Relaxed surfaces of Zr5Sb3 (P63/mcm)

Miller indices refer to the conventional cell with roughly a = 8.5 Å, c = 5.8 Å. A slab's termination, or an adsorbate's site, needn't be the most stable one. Unless it was free, the lattice is the bulk crystal's, which may come from another functional.

A (0001) slab (12 Sb and 20 Zr atoms, net moment 3.2 μB), relaxed in r2SCAN:
32
Lattice="8.499 0 0 -4.2495 7.3604 0 0 0 26.5463" pbc="T T F"
Zr 4.25 2.453 7.636
Sb 1.636 2.939 8.685
Sb -2.523 4.474 8.685
Sb 0.886 7.308 8.685
Zr 2.052 0.031 9.235
Zr 7.446 1.762 9.235
Zr 3.25 5.568 9.235
Zr 0 4.907 10.285
Zr 4.25 2.453 10.408
Zr 6.318 0.007 11.715
Zr 1.097 1.885 11.715
Zr 5.334 5.468 11.715
Sb -1.635 2.868 11.873
Sb 2.583 4.511 11.873
Sb -0.949 7.342 11.873
Zr 4.25 2.453 13.284
Zr 0 4.907 13.263
Sb 5.198 0.018 14.673
Sb 1.666 2.849 14.673
Sb 5.884 4.493 14.673
Zr -1.084 1.892 14.831
Zr 3.153 5.475 14.831
Zr -2.069 7.353 14.831
Zr 0 4.907 16.139
Zr 4.25 2.453 16.261
Zr 0.999 1.793 17.312
Zr -3.197 5.599 17.312
Zr 2.197 7.33 17.312
Sb 3.363 0.052 17.861
Sb 6.772 2.886 17.861
Sb 2.613 4.422 17.861
Zr 0 4.907 18.911

A (0001) slab (12 Sb and 20 Zr atoms, net moment 6.8 μB), relaxed in r2SCAN with the first 16 atoms held:
32
Lattice="8.499 0 0 -4.2495 7.3604 0 0 0 25.103" pbc="T T F"
Zr 2.168 0 10.387
Sb 5.216 0 10.387
Zr -1.084 1.878 10.387
Sb 1.641 2.843 10.387
Sb -2.608 4.518 10.387
Zr 3.165 5.483 10.387
Zr 4.25 2.453 11.83
Zr 0 4.907 11.83
Sb 3.283 0 13.273
Zr 6.331 0 13.273
Zr 1.084 1.878 13.273
Sb -1.641 2.843 13.273
Sb 2.608 4.518 13.273
Zr -3.165 5.483 13.273
Zr 4.25 2.453 14.716
Zr 0 4.907 14.716
Sb 3.353 0 7.414
Sb -1.677 2.904 7.414
Sb 2.573 4.456 7.414
Zr 6.627 0 7.824
Zr 0.936 1.621 7.824
Zr -3.314 5.74 7.824
Zr 4.25 2.453 8.842
Zr 0 4.907 8.842
Zr 2.193 0 15.966
Zr -1.097 1.899 15.966
Zr 3.153 5.461 15.966
Sb 5.234 0 16.406
Sb 1.633 2.828 16.406
Sb -2.617 4.533 16.406
Zr 4.25 2.453 17.515
Zr 0 4.907 17.515

A (10-10) slab (12 Sb and 20 Zr atoms, net moment 5.3 μB), relaxed in r2SCAN:
32
Lattice="5.7731 0 0 0 8.499 0 0 0 28.0462" pbc="T T F"
Sb 1.443 2.573 7.395
Sb 4.33 5.926 7.395
Zr 0 0 7.984
Zr 2.887 0 7.984
Zr 4.33 3.184 8.499
Zr 1.443 5.315 8.499
Zr 1.443 2.097 10.345
Zr 4.33 6.402 10.345
Sb 4.33 0.974 10.353
Sb 1.443 7.525 10.353
Zr 4.33 3.178 12.203
Zr 1.443 5.321 12.203
Zr 0 0 12.802
Zr 2.887 0 12.802
Sb 1.443 2.602 13.193
Sb 4.33 5.897 13.193
Sb 4.33 1.648 14.853
Sb 1.443 6.851 14.853
Zr 0 4.25 15.244
Zr 2.887 4.25 15.244
Zr 1.443 1.072 15.843
Zr 4.33 7.427 15.843
Zr 4.33 2.153 17.701
Sb 1.443 3.276 17.693
Sb 4.33 5.223 17.693
Zr 1.443 6.346 17.701
Zr 1.443 1.066 19.547
Zr 4.33 7.433 19.547
Zr 0 4.25 20.062
Zr 2.887 4.25 20.062
Sb 4.33 1.677 20.651
Sb 1.443 6.823 20.651

A (10-12) slab (24 Sb and 40 Zr atoms, net moment 11.5 μB), relaxed in r2SCAN with the first 28 atoms held:
64
Lattice="8.499 0 0 0 15.8124 0 0 0 25.1378" pbc="T T F"
Zr 7.415 4.383 10.54
Zr 5.334 12.289 10.54
Zr 0 7.73 10.777
Zr 4.25 15.636 10.777
Zr 2.168 2.635 11.225
Sb 5.216 2.635 11.225
Zr 2.081 10.541 11.225
Sb 7.532 10.541 11.225
Zr 4.25 5.446 11.673
Zr 0 13.352 11.673
Zr 7.415 0.887 11.911
Zr 5.334 8.793 11.911
Sb 2.608 7.894 12.263
Sb 1.641 15.8 12.263
Sb 6.858 6.335 12.875
Sb 5.891 14.241 12.875
Zr 1.084 5.437 13.227
Zr 3.165 13.343 13.227
Zr 4.25 0.878 13.465
Zr 0 8.784 13.465
Sb 3.283 3.689 13.913
Zr 6.331 3.689 13.913
Sb 0.967 11.595 13.913
Zr 6.418 11.595 13.913
Zr 4.25 6.5 14.36
Zr 0 14.406 14.36
Zr 1.084 1.941 14.598
Zr 3.165 9.847 14.598
Sb 6.908 4.106 7.432
Sb 5.841 12.012 7.432
Sb 3.351 1.434 8.181
Zr 8.447 6.528 8.158
Sb 0.898 9.34 8.181
Zr 4.302 14.434 8.158
Zr 0.822 2.928 8.557
Zr 3.428 10.834 8.557
Zr 6.312 1.616 8.754
Zr 6.437 9.522 8.754
Zr 4.259 4.213 8.936
Zr 8.49 12.119 8.936
Sb 5.823 6.786 9.418
Zr 3.14 7.865 9.4
Sb 6.926 14.692 9.418
Zr 1.11 15.771 9.4
Sb 1.713 5.3 10.057
Sb 2.536 13.206 10.057
Sb 6.786 1.024 15.081
Sb 5.963 8.93 15.081
Zr 7.389 6.365 15.738
Sb 1.573 7.444 15.72
Zr 5.359 14.271 15.738
Sb 2.676 15.35 15.72
Zr 4.24 2.11 16.202
Zr 0.009 10.017 16.202
Zr 2.187 4.707 16.384
Zr 2.062 12.614 16.384
Zr 7.677 3.396 16.581
Zr 5.071 11.302 16.581
Sb 5.148 4.89 16.957
Zr 4.197 7.701 16.979
Sb 7.601 12.796 16.957
Zr 0.052 15.608 16.979
Sb 1.591 2.217 17.706
Sb 2.658 10.124 17.706

A (11-22) slab (30 Sb and 50 Zr atoms, net moment 7.2 μB), relaxed in r2SCAN:
80
Lattice="10.2744 0 0 0 14.7208 0 0 0 25.8524" pbc="T T F"
Sb 6.647 0 7.473
Sb 6.078 4.51 7.719
Sb 6.078 10.211 7.719
Zr 1.759 1.737 7.916
Zr 1.759 12.983 7.916
Zr 8.216 2.47 8.129
Sb 0.208 4.444 8.129
Sb 0.208 10.276 8.129
Zr 8.216 12.251 8.129
Zr 3.173 4.761 8.204
Zr 3.173 9.959 8.204
Zr 5.929 7.36 8.448
Sb 9.86 0 8.613
Zr 0.377 7.36 8.839
Zr 4.923 1.872 8.867
Zr 4.923 12.849 8.867
Sb 3.225 7.36 9.627
Zr 8.269 5.471 9.875
Zr 8.269 9.25 9.875
Sb 2.721 2.881 10.399
Sb 2.721 11.839 10.399
Zr 2.221 0 10.49
Zr 7.448 0 10.501
Zr 9.987 2.428 10.468
Zr 4.86 4.951 10.526
Zr 4.86 9.77 10.526
Zr 9.987 12.293 10.468
Sb 7.035 2.859 10.788
Sb 7.035 11.862 10.788
Zr 1.409 5.492 11.053
Zr 1.409 9.229 11.053
Sb 6.514 7.36 11.278
Sb 9.988 0 12.225
Zr 4.808 1.901 12.388
Zr 4.808 12.82 12.388
Sb 9.453 4.521 12.611
Sb 9.453 10.199 12.611
Zr 1.351 2.445 12.926
Zr 6.488 4.877 12.926
Zr 3.868 7.36 12.898
Zr 6.488 9.844 12.926
Zr 1.351 12.276 12.926
Zr 9.107 7.36 12.955
Sb 3.522 4.521 13.242
Sb 3.522 10.199 13.242
Zr 8.167 1.901 13.464
Zr 8.167 12.82 13.464
Sb 2.988 0 13.628
Sb 6.461 7.36 14.574
Zr 1.292 5.492 14.799
Zr 1.292 9.229 14.799
Sb 5.94 2.859 15.065
Sb 5.94 11.862 15.065
Zr 8.116 4.951 15.327
Zr 8.116 9.77 15.327
Zr 0.481 0 15.362
Zr 5.528 0 15.351
Zr 2.989 2.428 15.385
Zr 2.989 12.293 15.385
Sb 10.255 2.881 15.454
Sb 10.255 11.839 15.454
Zr 4.707 5.471 15.978
Zr 4.707 9.25 15.978
Sb 9.75 7.36 16.225
Zr 8.053 1.872 16.985
Zr 2.324 7.36 17.014
Zr 8.053 12.849 16.985
Sb 3.116 0 17.239
Zr 7.047 7.36 17.404
Zr 9.803 4.761 17.648
Zr 9.803 9.959 17.648
Zr 4.76 2.47 17.723
Sb 2.494 4.444 17.724
Sb 2.494 10.276 17.724
Zr 4.76 12.251 17.723
Zr 0.942 1.737 17.936
Zr 0.942 12.983 17.936
Sb 6.898 4.51 18.133
Sb 6.898 10.211 18.133
Sb 6.328 0 18.38
